Relaxed point defects in YPt2B2C (I4/mmm)

Each is one defect in a periodic cell, named by the atoms that it adds and removes. Nearby atoms may have rearranged, and its site needn't be the most stable one. Unless it was free, the lattice is the bulk crystal's, which may come from another functional.

One interstitial H atom (B4C2HPt4Y2), relaxed in r2SCAN with the lattice free:
13
Lattice="3.88 3.7154 0 -1.9473 1.8652 -5.4368 -7.7894 7.4608 -10.8737" pbc="T T T"
Pt -7.799 9.317 -13.672
Pt -5.859 11.175 -13.616
B -6.006 9.314 -12.354
H -3.912 9.309 -11.913
Y -3.857 7.456 -10.799
B -1.925 9.253 -9.412
Pt -3.904 5.587 -8.06
Pt -1.964 7.444 -8.135
B -3.75 3.724 -6.918
C -3.743 3.711 -5.443
C -0.171 3.732 -5.443
Y 1.876 5.567 -5.362
B -0.056 3.77 -3.975
